Relaxed structures: Pnnm Zr2Se(110) on F-43m BeTe(110)

2 cells of Zr2Se(110) on 6 of BeTe(110), with [001] along [1-1-2]; the film is strained by −3.5% and −4.5% in the plane and +4.5% along its normal. The learned potential PET-MAD placed the film on the substrate, for up to three pairs of terminations. DFT then relaxed up to 6 Å on each side of the interface, with the rest of the substrate held and the rest of the film rigid, and the same atoms of each slab alone.

The interface (60 Be, 48 Se, 60 Te and 96 Zr atoms), relaxed in r2SCAN+rVV10:
264
Lattice="3.9915 5.6448 0 -15.966 11.2897 0 0 0 53.76" pbc="T T F"
Te 0.005 1.301 7.061
Te -7.978 6.946 7.061
Te -3.986 6.946 7.061
Te 0.005 6.946 7.061
Te -11.969 12.591 7.061
Te -7.978 12.591 7.061
Be -1.99 2.413 7.702
Be -9.974 8.058 7.702
Be -5.982 8.058 7.702
Be -1.99 8.058 7.702
Be -13.965 13.702 7.702
Be -9.974 13.702 7.702
Be 0.002 0.013 9.143
Be -7.981 5.658 9.143
Be -3.989 5.658 9.143
Be 0.002 5.658 9.143
Be -11.972 11.303 9.143
Be -7.981 11.303 9.143
Te -5.985 4.237 9.225
Te -1.993 4.237 9.225
Te 1.998 4.237 9.225
Te -13.968 9.882 9.225
Te -9.976 9.882 9.225
Te -5.985 9.882 9.225
Te 0.002 1.399 11.19
Be -1.994 2.812 11.216
Te -7.981 7.044 11.19
Te -3.989 7.044 11.19
Te 0.002 7.044 11.19
Be -9.977 8.457 11.216
Be -5.985 8.457 11.216
Be -1.994 8.457 11.216
Te -11.972 12.689 11.19
Te -7.981 12.689 11.19
Be -13.968 14.102 11.216
Be -9.977 14.102 11.216
Be 0 0 13.186
Te -5.987 4.234 13.186
Te -1.996 4.234 13.186
Te 1.996 4.234 13.186
Be -7.983 5.645 13.186
Be -3.991 5.645 13.186
Be 0 5.645 13.186
Te -13.97 9.879 13.186
Te -9.979 9.879 13.186
Te -5.987 9.879 13.186
Be -11.974 11.29 13.186
Be -7.983 11.29 13.186
Te 0 1.411 15.182
Be -1.996 2.822 15.182
Be 1.996 2.822 15.182
Te -7.983 7.056 15.182
Te -3.991 7.056 15.182
Te 0 7.056 15.182
Be -9.979 8.467 15.182
Be -5.987 8.467 15.182
Be -1.996 8.467 15.182
Te -11.974 12.701 15.182
Te -7.983 12.701 15.182
Be -9.979 14.112 15.182
Be 0 0 17.178
Te -5.987 4.234 17.178
Te -1.996 4.234 17.178
Te 1.996 4.234 17.178
Be -7.983 5.645 17.178
Be -3.991 5.645 17.178
Be 0 5.645 17.178
Te -13.97 9.879 17.178
Te -9.979 9.879 17.178
Te -5.987 9.879 17.178
Be -11.974 11.29 17.178
Be -7.983 11.29 17.178
Te 0 1.411 19.173
Be -1.996 2.822 19.173
Be 1.996 2.822 19.173
Te -7.983 7.056 19.173
Te -3.991 7.056 19.173
Te 0 7.056 19.173
Be -9.979 8.467 19.173
Be -5.987 8.467 19.173
Be -1.996 8.467 19.173
Te -11.974 12.701 19.173
Te -7.983 12.701 19.173
Be -9.979 14.112 19.173
Te -5.97 4.244 21.136
Te 2.02 4.27 21.136
Be -3.964 5.632 21.136
Te -10.005 9.895 21.1
Be -3.979 11.272 21.143
Te -1.978 4.233 21.195
Be 0.013 5.663 21.198
Te -5.99 9.884 21.163
Be -15.941 11.309 21.152
Be -12.026 11.261 21.191
Be -8.008 11.287 21.198
Te -10.016 15.479 21.192
Be -10.032 8.367 22.931
Te 0.055 1.493 23.11
Be 2.039 2.881 23.1
Te -7.974 7.049 23.107
Te -3.933 7.078 23.116
Be -5.984 8.447 23.115
Be -1.97 8.501 23.113
Be -1.978 2.807 23.188
Te -0.011 7.085 23.219
Te -8.024 12.654 23.243
Be -10.045 14.024 23.171
Te -12.057 12.591 23.285
Be -3.885 5.408 24.791
Te 2.064 4.451 25.039
Te -9.913 9.562 24.992
Te -5.877 4.248 25.098
Be -7.791 5.723 25.134
Be 0.088 0.298 25.203
Te -5.646 9.697 25.183
Te -10.313 15.32 25.237
Te -1.925 4.136 25.377
Be 0.065 5.904 25.377
Be -12.46 11.256 25.389
Be -8.013 12.35 25.879
Zr -9.55 7.15 26.785
Zr -12.016 9.088 26.943
Zr -10.324 11.857 26.904
Zr -1.666 1.22 27.026
Zr -7.879 9.884 26.973
Zr 0.377 4.01 27.311
Zr -7.1 5.277 27.755
Zr -5.172 8.111 27.784
Se -4.457 5.554 28.174
Se -2.49 8.299 28.199
Zr -2.352 3.908 28.437
Zr -0.252 6.747 28.407
Se -15.637 11.324 28.377
Se -13.561 14.121 28.457
Se -7.712 7.799 28.632
Se -5.695 10.675 28.567
Zr -12.901 11.542 28.556
Zr -10.88 14.407 28.566
Zr -7.961 12.272 28.911
Zr -9.931 9.454 29.117
Se -12.533 9.152 29.787
Se -10.545 12.005 29.782
Zr 0.342 2.116 30.133
Zr 2.307 4.959 30.113
Se -2.388 1.916 30.211
Zr -4.896 3.689 30.18
Se -0.402 4.718 30.16
Zr -2.895 6.505 30.217
Zr -5.986 6.588 30.467
Zr -4.002 9.422 30.465
Zr -9.021 6.626 30.711
Zr -7.016 9.459 30.702
Zr -14.663 10.62 31.108
Zr -12.659 13.461 31.131
Se -7.541 11.937 31.634
Se -9.514 9.1 31.706
Zr -11.698 10.655 31.888
Zr -9.706 13.489 31.892
Zr -2.155 3.879 32.023
Zr -0.167 6.686 32.018
Se -4.327 5.405 32.288
Se -2.327 8.238 32.281
Zr -1.207 1.09 32.771
Zr 0.788 3.913 32.771
Zr -6.819 5.07 33.23
Zr -4.824 7.892 33.23
Zr -7.84 7.914 33.471
Zr -5.845 10.736 33.471
Se -13.537 9.828 33.706
Zr -14.245 12.45 33.746
Se -11.541 12.651 33.706
Zr -12.249 15.273 33.746
Zr -10.91 7.953 33.774
Zr -8.914 10.776 33.774
Se -3.296 2.567 34.122
Se -1.301 5.39 34.122
Zr -3.86 5.085 34.934
Zr -1.864 7.907 34.934
Se -0.265 0.441 35.426
Zr -0.938 3.019 35.357
Se 1.73 3.263 35.426
Zr 1.058 5.842 35.357
Se -6.096 6.654 35.362
Se -4.1 9.476 35.362
Zr -11.56 10.533 35.384
Zr -9.565 13.356 35.384
Se -9.314 8.95 35.801
Se -7.318 11.772 35.801
Zr -8.644 6.349 36.212
Zr -6.648 9.171 36.212
Zr -14.282 10.342 36.667
Zr -12.286 13.164 36.667
Zr -3.566 2.792 37.12
Zr -6.087 4.525 37.121
Zr -1.57 5.615 37.12
Zr -4.091 7.348 37.121
Zr -11.336 8.258 37.575
Zr -9.341 11.08 37.575
Zr -1.009 0.965 38.025
Zr 0.987 3.787 38.025
Se -14.307 12.472 38.439
Se -12.311 15.294 38.439
Se -9.385 6.871 38.813
Se -7.389 9.694 38.813
Se -1.558 3.486 38.877
Se 0.437 6.308 38.877
Zr -6.717 7.114 38.881
Zr -4.721 9.936 38.881
Zr -12.059 10.886 38.856
Zr -10.063 13.709 38.856
Zr -3.792 5.05 39.303
Zr -1.796 7.872 39.303
Se -6.353 4.74 40.117
Se -4.357 7.563 40.117
Se -12.078 8.772 40.537
Zr -9.372 8.969 40.494
Zr -14.711 10.65 40.467
Se -10.082 11.595 40.537
Zr -7.376 11.792 40.494
Zr -12.715 13.473 40.467
Zr 0.188 2.218 40.763
Zr 2.184 5.04 40.763
Zr -2.829 2.243 41.011
Zr -0.834 5.066 41.011
Zr -8.454 6.217 41.487
Zr -6.458 9.039 41.487
Se -3.336 4.719 41.96
Se -1.34 7.542 41.96
Zr -5.503 6.25 42.244
Zr -3.507 9.073 42.244
Zr -11.927 10.784 42.293
Zr -9.931 13.606 42.293
Se -14.063 12.306 42.533
Se -12.068 15.128 42.533
Zr -10.97 7.989 43.124
Zr -8.974 10.812 43.124
Zr -0.572 0.648 43.552
Zr 1.424 3.471 43.552
Zr -1.591 3.487 43.729
Zr 0.404 6.31 43.729
Zr -4.685 3.556 44.041
Zr -2.689 6.378 44.041
Se -7.31 5.411 44.056
Zr -8.053 8.048 44.135
Se -5.315 8.233 44.056
Zr -6.057 10.87 44.135
Se -13.097 9.499 44.41
Se -11.101 12.321 44.41
Zr -13.637 12 45.147
Zr -11.642 14.822 45.147
Zr -10.692 9.916 45.469
Zr -8.697 12.739 45.469
Se 0.208 2.214 45.718
Se 2.204 5.037 45.718
Zr -5.293 6.099 45.703
Zr -3.297 8.921 45.703
Se -10.09 7.372 45.919
Se -8.095 10.195 45.919
Zr -2.44 1.973 46.114
Se -3.12 4.569 46.083
Zr -0.444 4.796 46.114
Se -1.124 7.391 46.083
Zr -8.029 5.915 46.704
Zr -6.033 8.738 46.704

The strained slab of Pnnm Zr2Se(110) alone (48 Se and 96 Zr atoms), relaxed in r2SCAN+rVV10:
144
Lattice="3.9915 5.6448 0 -15.966 11.2897 0 0 0 33.6" pbc="T T F"
Zr -9.783 7.128 6.942
Zr -12.174 8.815 6.903
Zr -7.789 9.947 6.942
Zr -10.172 11.645 6.903
Zr -1.694 1.26 7.439
Zr 0.434 4.269 7.439
Zr -7.234 5.337 7.83
Zr -5.253 8.139 7.83
Se -4.538 5.532 8.038
Se -2.575 8.377 8.036
Se -15.569 11.228 8.406
Se -13.583 14.035 8.407
Zr -2.328 3.967 8.488
Zr -0.389 6.83 8.537
Zr -12.859 11.42 8.503
Zr -10.872 14.248 8.504
Se -7.77 7.819 8.624
Se -5.766 10.635 8.613
Zr -9.974 9.38 9.014
Zr -7.973 12.199 9.013
Se -12.544 9.08 9.784
Se -10.548 11.904 9.784
Se -2.322 1.843 10.15
Zr 0.382 2.053 10.143
Zr -5.01 3.752 10.13
Se -0.324 4.669 10.149
Zr 2.38 4.874 10.137
Zr -3.017 6.57 10.13
Zr -6.024 6.584 10.431
Zr -4.032 9.409 10.433
Zr -9.061 6.611 10.687
Zr -7.062 9.438 10.687
Zr -14.637 10.572 11.086
Zr -12.65 13.382 11.087
Se -9.55 9.075 11.666
Se -7.557 11.9 11.668
Zr -2.167 3.849 11.947
Zr -0.177 6.675 11.945
Zr -11.717 10.615 11.885
Zr -9.727 13.442 11.882
Se -4.339 5.392 12.25
Se -2.347 8.217 12.248
Zr -1.228 1.067 12.747
Zr 0.768 3.889 12.747
Zr -6.839 5.046 13.206
Zr -4.844 7.868 13.206
Zr -7.861 7.89 13.447
Zr -5.865 10.712 13.447
Zr -10.93 7.929 13.75
Se -13.557 9.804 13.682
Zr -8.934 10.752 13.75
Zr -14.265 12.427 13.723
Se -11.562 12.627 13.682
Zr -12.27 15.249 13.723
Se -3.317 2.544 14.098
Se -1.321 5.366 14.098
Zr -3.88 5.061 14.91
Zr -1.884 7.884 14.91
Zr -0.958 2.995 15.333
Zr 1.038 5.818 15.333
Se -6.116 6.63 15.338
Se -4.12 9.452 15.338
Se -0.285 0.417 15.402
Se 1.71 3.239 15.402
Zr -11.581 10.509 15.36
Zr -9.585 13.332 15.36
Se -9.334 8.926 15.777
Se -7.339 11.748 15.777
Zr -8.664 6.325 16.188
Zr -6.668 9.147 16.188
Zr -14.302 10.318 16.643
Zr -12.306 13.14 16.643
Zr -3.586 2.768 17.096
Zr -6.107 4.502 17.097
Zr -1.59 5.591 17.096
Zr -4.112 7.324 17.097
Zr -11.356 8.234 17.551
Zr -9.361 11.056 17.551
Zr -1.029 0.941 18.001
Zr 0.967 3.763 18.001
Se -14.327 12.448 18.415
Se -12.331 15.27 18.415
Se -9.405 6.847 18.789
Se -7.409 9.67 18.789
Zr -12.079 10.862 18.832
Zr -10.083 13.685 18.832
Se -1.579 3.462 18.853
Se 0.417 6.284 18.853
Zr -6.737 7.09 18.857
Zr -4.742 9.912 18.857
Zr -3.812 5.026 19.279
Zr -1.816 7.848 19.279
Se -6.373 4.716 20.093
Se -4.377 7.539 20.093
Zr -14.731 10.626 20.443
Zr -12.735 13.449 20.443
Se -12.098 8.748 20.513
Zr -9.392 8.945 20.47
Se -10.103 11.571 20.513
Zr -7.396 11.768 20.47
Zr 0.168 2.194 20.739
Zr 2.164 5.016 20.739
Zr -2.85 2.219 20.986
Zr -0.854 5.042 20.986
Zr -8.474 6.193 21.463
Zr -6.478 9.015 21.463
Se -3.356 4.696 21.936
Se -1.36 7.518 21.936
Zr -5.523 6.227 22.22
Zr -3.527 9.049 22.22
Zr -11.947 10.76 22.269
Zr -9.952 13.582 22.269
Se -14.084 12.282 22.509
Se -12.088 15.104 22.509
Zr -10.99 7.965 23.101
Zr -8.994 10.788 23.101
Zr -0.592 0.624 23.528
Zr 1.404 3.447 23.528
Zr -1.612 3.463 23.705
Zr 0.384 6.286 23.705
Zr -4.705 3.532 24.017
Se -7.33 5.387 24.032
Zr -2.709 6.354 24.017
Se -5.335 8.21 24.032
Zr -8.073 8.024 24.111
Zr -6.077 10.847 24.111
Se -13.117 9.475 24.386
Se -11.121 12.297 24.386
Zr -13.658 11.976 25.123
Zr -11.662 14.798 25.123
Zr -10.713 9.893 25.445
Zr -8.717 12.715 25.445
Se 0.188 2.191 25.694
Se 2.183 5.013 25.694
Zr -5.313 6.075 25.678
Zr -3.317 8.897 25.678
Se -10.11 7.348 25.895
Se -8.115 10.171 25.895
Zr -2.46 1.949 26.09
Se -3.14 4.545 26.059
Zr -0.464 4.772 26.09
Se -1.145 7.367 26.059
Zr -8.049 5.891 26.68
Zr -6.053 8.714 26.68

The interface (60 Be, 48 Se, 60 Te and 96 Zr atoms), relaxed in r2SCAN+rVV10:
264
Lattice="3.9915 5.6448 0 -15.966 11.2897 0 0 0 53.76" pbc="T T F"
Te 0.005 1.301 7.042
Te -7.978 6.946 7.042
Te -3.986 6.946 7.042
Te 0.005 6.946 7.042
Te -11.969 12.591 7.042
Te -7.978 12.591 7.042
Be -1.99 2.413 7.683
Be -9.974 8.058 7.683
Be -5.982 8.058 7.683
Be -1.99 8.058 7.683
Be -13.965 13.702 7.683
Be -9.974 13.702 7.683
Be 0.002 0.013 9.124
Be -7.981 5.658 9.124
Be -3.989 5.658 9.124
Be 0.002 5.658 9.124
Be -11.972 11.303 9.124
Be -7.981 11.303 9.124
Te -5.985 4.237 9.206
Te -1.993 4.237 9.206
Te 1.998 4.237 9.206
Te -13.968 9.882 9.206
Te -9.976 9.882 9.206
Te -5.985 9.882 9.206
Te 0.002 1.399 11.171
Be -1.994 2.812 11.197
Te -7.981 7.044 11.171
Te -3.989 7.044 11.171
Te 0.002 7.044 11.171
Be -9.977 8.457 11.197
Be -5.985 8.457 11.197
Be -1.994 8.457 11.197
Te -11.972 12.689 11.171
Te -7.981 12.689 11.171
Be -13.968 14.102 11.197
Be -9.977 14.102 11.197
Be 0 0 13.167
Te -5.987 4.234 13.167
Te -1.996 4.234 13.167
Te 1.996 4.234 13.167
Be -7.983 5.645 13.167
Be -3.991 5.645 13.167
Be 0 5.645 13.167
Te -13.97 9.879 13.167
Te -9.979 9.879 13.167
Te -5.987 9.879 13.167
Be -11.974 11.29 13.167
Be -7.983 11.29 13.167
Te 0 1.411 15.163
Be -1.996 2.822 15.163
Be 1.996 2.822 15.163
Te -7.983 7.056 15.163
Te -3.991 7.056 15.163
Te 0 7.056 15.163
Be -9.979 8.467 15.163
Be -5.987 8.467 15.163
Be -1.996 8.467 15.163
Te -11.974 12.701 15.163
Te -7.983 12.701 15.163
Be -9.979 14.112 15.163
Be 0 0 17.159
Te -5.987 4.234 17.159
Te -1.996 4.234 17.159
Te 1.996 4.234 17.159
Be -7.983 5.645 17.159
Be -3.991 5.645 17.159
Be 0 5.645 17.159
Te -13.97 9.879 17.159
Te -9.979 9.879 17.159
Te -5.987 9.879 17.159
Be -11.974 11.29 17.159
Be -7.983 11.29 17.159
Te 0 1.411 19.154
Be -1.996 2.822 19.154
Be 1.996 2.822 19.154
Te -7.983 7.056 19.154
Te -3.991 7.056 19.154
Te 0 7.056 19.154
Be -9.979 8.467 19.154
Be -5.987 8.467 19.154
Be -1.996 8.467 19.154
Te -11.974 12.701 19.154
Te -7.983 12.701 19.154
Be -9.979 14.112 19.154
Te -5.963 4.285 21.141
Te -1.992 4.251 21.082
Te 1.991 4.255 21.137
Be -0.003 5.65 21.133
Be -3.959 5.666 21.111
Te -13.933 9.916 21.083
Be -15.953 11.285 21.136
Be -11.934 11.292 21.106
Be -7.992 5.661 21.199
Te -10 9.812 21.171
Te -5.999 9.874 21.212
Be -8.017 11.245 21.176
Be -1.992 2.809 22.998
Te -3.904 7.143 23.029
Te -11.916 12.809 23.006
Be -9.919 14.179 23.036
Te -0.026 1.428 23.102
Te 0.021 7.086 23.133
Be -10.082 8.346 23.148
Be -13.974 14.083 23.074
Be -5.981 8.413 23.199
Be -1.923 8.584 23.156
Te -8.006 7.011 23.314
Te -8.087 12.547 23.267
Te -1.91 4.156 24.947
Be 0.033 5.426 24.854
Be -3.686 5.768 24.924
Te -13.939 10.151 24.909
Te -10.48 9.671 25.149
Be -11.88 11.723 25.13
Be 0.004 0.236 25.228
Te 2.029 4.126 25.195
Te -5.741 4.345 25.199
Be -8.673 11.29 25.421
Te -5.467 9.328 25.465
Be -7.779 5.764 25.669
Zr -8.12 8.841 26.546
Zr -6.354 11.802 26.573
Zr -13.717 12.506 26.863
Zr -11.668 15.248 27.109
Zr -3.364 5.141 27.491
Zr -1.307 8.098 27.549
Se -2.623 2.546 27.895
Se -0.651 5.522 27.862
Zr -0.375 1.06 28.14
Se -11.719 11.244 28.147
Zr 1.519 3.879 28.183
Zr -10.898 8.677 28.208
Zr -8.981 11.438 28.236
Se -9.628 14.025 28.201
Se -3.861 7.726 28.313
Se -5.91 4.984 28.427
Zr -8.054 6.545 28.575
Zr -5.964 9.377 28.577
Se -8.557 9.051 29.438
Se -6.608 11.897 29.43
Zr -1.023 3.631 29.844
Zr -13.732 10.514 29.843
Zr 0.99 6.413 29.897
Se -14.443 13.129 29.898
Zr -11.707 13.336 29.865
Se -12.463 15.937 29.864
Zr -4.114 3.704 30.167
Zr -2.112 6.539 30.18
Zr -5.097 6.552 30.484
Zr -3.123 9.347 30.475
Zr -10.74 10.53 30.798
Zr -8.733 13.378 30.826
Se -7.635 6.216 31.324
Se -5.648 9.041 31.323
Zr -9.787 7.768 31.564
Zr -7.8 10.59 31.56
Zr -0.265 0.975 31.7
Zr 1.73 3.812 31.706
Se -2.429 2.526 31.96
Se -0.443 5.34 31.975
Zr -13.282 12.312 32.457
Zr -11.286 15.135 32.457
Zr -2.928 5.002 32.916
Zr -0.932 7.825 32.916
Zr -5.945 5.024 33.157
Zr -3.949 7.846 33.157
Zr -12.35 9.56 33.432
Se -9.646 9.761 33.392
Zr -10.354 12.383 33.432
Se -7.65 12.583 33.392
Zr -7.019 7.886 33.46
Zr -5.023 10.708 33.46
Se 0.595 2.5 33.808
Se 2.591 5.322 33.808
Zr -1.964 2.195 34.62
Zr 0.032 5.018 34.62
Se -4.2 3.764 35.048
Se -2.205 6.586 35.048
Zr -15.008 11.419 35.043
Zr -13.012 14.242 35.043
Zr -9.665 7.643 35.07
Zr -7.669 10.466 35.07
Se -12.34 11.663 35.112
Se -10.344 14.485 35.112
Se -7.419 6.06 35.487
Se -5.423 8.882 35.487
Zr -4.753 6.281 35.898
Zr -2.757 9.103 35.898
Zr -10.391 10.274 36.353
Zr -8.395 13.097 36.353
Zr 0.325 2.725 36.806
Zr -2.196 4.458 36.807
Zr 2.321 5.547 36.806
Zr -0.2 7.28 36.807
Zr -7.445 8.19 37.261
Zr -5.449 11.012 37.261
Zr -13.084 12.187 37.711
Zr -11.088 15.009 37.711
Se -12.411 9.582 38.125
Se -10.415 12.404 38.125
Se -5.493 6.803 38.499
Zr -10.163 7.996 38.542
Se -3.498 9.626 38.499
Zr -8.168 10.819 38.542
Se 0.337 0.596 38.563
Se 2.333 3.418 38.563
Zr -4.822 4.223 38.567
Zr -2.826 7.046 38.567
Zr -1.896 2.159 38.989
Zr 0.099 4.982 38.989
Se -2.462 4.673 39.803
Se -0.466 7.495 39.803
Zr -7.477 6.079 40.18
Se -8.187 8.704 40.223
Zr -5.481 8.902 40.18
Zr -10.82 10.582 40.153
Se -6.191 11.527 40.223
Zr -8.824 13.405 40.153
Zr -13.882 10.617 40.449
Zr -11.887 13.44 40.449
Zr 1.062 2.175 40.697
Zr 3.058 4.998 40.697
Zr -4.546 6.146 41.156
Zr -2.55 8.969 41.156
Se -1.444 1.831 41.638
Se 0.552 4.654 41.638
Zr -3.603 3.361 41.922
Zr -1.607 6.183 41.922
Zr -10.023 7.889 42.003
Zr -8.027 10.712 42.003
Se -12.17 9.417 42.23
Se -10.174 12.24 42.23
Zr -7.062 7.914 42.802
Zr -5.067 10.737 42.802
Zr -12.668 11.884 43.189
Zr -10.673 14.707 43.189
Zr 0.285 0.61 43.405
Zr 2.281 3.432 43.405
Zr -0.808 3.498 43.719
Se -3.408 5.339 43.735
Zr 1.188 6.321 43.719
Se -1.412 8.162 43.735
Zr -6.138 5.149 43.769
Zr -4.143 7.971 43.769
Se -9.191 9.422 44.093
Se -7.195 12.245 44.093
Zr -11.738 9.108 44.932
Zr -9.743 11.93 44.932
Zr -8.826 7.049 45.304
Zr -6.83 9.872 45.304
Zr -3.404 3.216 45.391
Zr -1.408 6.039 45.391
Se -13.893 10.634 45.373
Se -11.897 13.457 45.373
Se -6.162 7.281 45.533
Se -4.166 10.103 45.533
Se -1.237 1.687 45.762
Se 0.759 4.51 45.762
Zr -14.535 13.209 45.785
Zr -12.539 16.031 45.785
Zr -4.129 5.846 46.4
Zr -2.134 8.668 46.4
Zr -9.488 9.629 46.853
Zr -7.493 12.451 46.853

The strained slab of Pnnm Zr2Se(110) alone (48 Se and 96 Zr atoms), relaxed in r2SCAN+rVV10:
144
Lattice="3.9915 5.6448 0 -15.966 11.2897 0 0 0 33.6" pbc="T T F"
Zr -8.305 8.868 6.719
Zr -6.314 11.684 6.719
Zr -13.62 12.638 7.138
Zr -11.649 15.426 7.138
Zr -3.249 5.286 7.68
Zr -1.254 8.107 7.68
Se -2.577 2.694 7.784
Se -0.584 5.517 7.784
Se -11.638 11.216 8.109
Se -9.641 14.041 8.11
Zr -0.393 1.145 8.187
Zr 1.597 3.972 8.194
Se -5.868 5.021 8.247
Se -3.872 7.843 8.247
Zr -10.931 8.603 8.301
Zr -8.936 11.426 8.301
Zr -8.039 6.559 8.641
Zr -6.042 9.38 8.644
Se -8.583 9.06 9.507
Se -6.587 11.883 9.507
Zr -13.657 10.527 9.835
Zr -11.662 13.349 9.837
Zr -0.966 3.669 9.851
Zr 1.03 6.493 9.851
Se -14.368 13.144 9.853
Se -12.372 15.966 9.853
Zr -4.089 3.764 10.153
Zr -2.094 6.586 10.154
Zr -5.086 6.585 10.414
Zr -3.09 9.408 10.414
Zr -10.706 10.564 10.808
Zr -8.711 13.386 10.808
Se -7.592 6.239 11.334
Se -5.596 9.061 11.335
Zr -9.753 7.774 11.584
Zr -7.757 10.596 11.585
Zr -0.211 1.013 11.67
Zr 1.785 3.836 11.671
Se -2.385 2.558 11.943
Se -0.389 5.38 11.943
Zr -13.238 12.34 12.452
Zr -11.242 15.162 12.452
Zr -2.884 5.03 12.911
Zr -0.888 7.852 12.911
Zr -5.901 5.051 13.152
Zr -3.905 7.874 13.152
Zr -12.305 9.588 13.427
Se -9.602 9.788 13.387
Zr -10.309 12.41 13.427
Se -7.606 12.61 13.387
Zr -6.974 7.913 13.454
Zr -4.979 10.736 13.454
Se 0.639 2.527 13.803
Se 2.635 5.35 13.803
Zr -1.92 2.223 14.615
Zr 0.076 5.045 14.615
Se -4.156 3.791 15.043
Se -2.16 6.614 15.043
Zr -14.964 11.447 15.038
Zr -12.968 14.269 15.038
Zr -9.621 7.671 15.065
Zr -7.625 10.493 15.065
Se -12.296 11.69 15.107
Se -10.3 14.513 15.107
Se -7.374 6.087 15.482
Se -5.379 8.91 15.482
Zr -4.708 6.308 15.892
Zr -2.712 9.131 15.892
Zr -10.346 10.302 16.348
Zr -8.351 13.124 16.348
Zr 0.37 2.752 16.8
Zr -2.152 4.485 16.802
Zr 2.366 5.575 16.8
Zr -0.156 7.308 16.802
Zr -7.401 8.217 17.256
Zr -5.405 11.04 17.256
Zr -13.039 12.214 17.706
Zr -11.043 15.037 17.706
Se -12.367 9.609 18.12
Se -10.371 12.431 18.12
Se -5.449 6.831 18.494
Zr -10.119 8.024 18.537
Se -3.453 9.653 18.494
Zr -8.123 10.846 18.537
Se 0.381 0.623 18.558
Se 2.377 3.446 18.558
Zr -4.777 4.251 18.561
Zr -2.782 7.073 18.561
Zr -1.852 2.187 18.984
Zr 0.144 5.009 18.984
Se -2.417 4.7 19.798
Se -0.422 7.522 19.798
Zr -10.775 10.61 20.148
Zr -8.779 13.432 20.148
Zr -7.432 6.107 20.174
Se -8.143 8.732 20.218
Zr -5.436 8.929 20.174
Se -6.147 11.554 20.218
Zr -13.838 10.645 20.444
Zr -11.842 13.467 20.444
Zr 1.106 2.203 20.691
Zr 3.102 5.025 20.691
Zr -4.501 6.174 21.151
Zr -2.506 8.996 21.151
Se -1.399 1.859 21.633
Se 0.596 4.681 21.633
Zr -3.558 3.388 21.917
Zr -1.563 6.21 21.917
Zr -9.979 7.917 21.998
Zr -7.983 10.739 21.998
Se -12.126 9.445 22.224
Se -10.13 12.267 22.224
Zr -7.018 7.942 22.797
Zr -5.022 10.764 22.797
Zr -12.624 11.912 23.184
Zr -10.628 14.734 23.184
Zr 0.33 0.637 23.4
Zr 2.326 3.46 23.4
Zr -0.763 3.526 23.713
Se -3.364 5.367 23.73
Zr 1.232 6.348 23.713
Se -1.368 8.189 23.73
Zr -6.094 5.176 23.764
Zr -4.098 7.999 23.764
Se -9.146 9.45 24.088
Se -7.151 12.272 24.088
Zr -11.694 9.135 24.927
Zr -9.698 11.958 24.927
Zr -8.781 7.077 25.298
Zr -6.785 9.899 25.298
Zr -3.36 3.244 25.386
Zr -1.364 6.066 25.386
Se -13.848 10.662 25.367
Se -11.852 13.484 25.367
Se -6.117 7.308 25.527
Se -4.121 10.13 25.527
Se -1.193 1.715 25.756
Se 0.803 4.537 25.756
Zr -14.49 13.236 25.78
Zr -12.495 16.059 25.78
Zr -4.085 5.873 26.395
Zr -2.089 8.696 26.395
Zr -9.444 9.656 26.848
Zr -7.448 12.479 26.848
